Relaxed surfaces of PLi7Zn (P3m1)

Miller indices refer to the conventional cell with roughly a = 4.3 Å, c = 8.6 Å. A slab's termination, or an adsorbate's site, needn't be the most stable one. Unless it was free, the lattice is the bulk crystal's, which may come from another functional.

A (0001) slab (7 Li, 1 P and 1 Zn atoms), relaxed in RPBE with the first 5 atoms held:
9
Lattice="4.3723 0 0 -2.1861 3.7865 0 0 0 21.6713" pbc="T T F"
Li 2.186 1.262 5.757
Li 0 0 6.949
Zn 0 2.524 7.745
Li 2.186 1.262 8.562
Li 0 0 9.757
Li 0 2.524 10.812
Li 2.186 1.262 12.033
P 0 0 12.241
Li 0 2.524 13.303

A (0001) slab with N added as an adsorbate (21 Li, 1 N, 3 P and 3 Zn atoms), relaxed in RPBE with the first 15 atoms held:
28
Lattice="0 7.573 0 -6.5584 3.7865 0 0 0 21.6713" pbc="T T F"
Li -4.372 2.524 5.87
Li 0 2.524 5.87
Li -2.186 6.311 5.87
P 0 0 6.931
P -2.186 3.786 6.931
P -4.372 7.573 6.931
Li -2.186 1.262 7.139
Li -4.372 5.049 7.139
Li 0 5.049 7.139
Li -4.372 2.524 8.363
Li 0 2.524 8.363
Li -2.186 6.311 8.363
Li 0 0 9.414
Li -2.186 3.786 9.414
Li -4.372 7.573 9.414
Li -2.251 8.779 10.594
Li -6.542 8.92 10.594
Li -4.383 5.055 10.75
Zn -0.114 2.59 11.164
Zn -2.037 6.382 11.469
Zn -4.359 9.933 11.469
Li -2.424 3.924 12.235
Li -6.318 3.967 12.402
Li -4.408 7.275 12.402
N -6.13 6.063 13.069
Li -1.441 1.666 13.474
Li -6.536 7.988 13.474
Li -4.615 5.189 13.852

A (0001) slab with N added as an adsorbate (21 Li, 1 N, 3 P and 3 Zn atoms), relaxed in RPBE with the first 15 atoms held:
28
Lattice="0 7.573 0 -6.5584 3.7865 0 0 0 21.6713" pbc="T T F"
Li -4.372 2.524 5.87
Li 0 2.524 5.87
Li -2.186 6.311 5.87
P 0 0 6.931
P -2.186 3.786 6.931
P -4.372 7.573 6.931
Li -2.186 1.262 7.139
Li -4.372 5.049 7.139
Li 0 5.049 7.139
Li -4.372 2.524 8.363
Li 0 2.524 8.363
Li -2.186 6.311 8.363
Li 0 0 9.414
Li -2.186 3.786 9.414
Li -4.372 7.573 9.414
Li -0.025 5.019 10.608
Li -4.359 5.085 10.608
Li -2.127 1.228 10.689
Zn -4.373 2.525 11.239
Zn -6.544 6.291 11.352
Zn -2.162 6.308 11.352
Li -2.071 3.839 12.295
Li -4.361 7.447 12.295
Li -6.48 3.741 12.483
N -4.689 2.707 13.183
Li -4.347 4.584 13.563
Li -6.143 9.046 13.563
Li -3.079 1.778 13.688

A (0001) slab (21 Li, 3 P and 3 Zn atoms), relaxed in RPBE with the first 15 atoms held:
27
Lattice="0 7.573 0 -6.5584 3.7865 0 0 0 21.6713" pbc="T T F"
Li -4.372 2.524 5.87
Li 0 2.524 5.87
Li -2.186 6.311 5.87
P 0 0 6.931
P -2.186 3.786 6.931
P -4.372 7.573 6.931
Li -2.186 1.262 7.139
Li -4.372 5.049 7.139
Li 0 5.049 7.139
Li -4.372 2.524 8.363
Li 0 2.524 8.363
Li -2.186 6.311 8.363
Li 0 0 9.414
Li -2.186 3.786 9.414
Li -4.372 7.573 9.414
Li -2.132 1.293 10.576
Li 0 4.986 10.576
Li -4.428 5.081 10.578
Zn -4.371 2.524 11.296
Zn -2.186 6.31 11.296
Zn -0.002 2.525 11.547
Li -2.29 3.846 12.198
Li 0 7.454 12.196
Li -4.269 7.632 12.196
Li -2.046 1.343 13.38
Li 0 4.887 13.38
Li -4.515 5.131 13.382
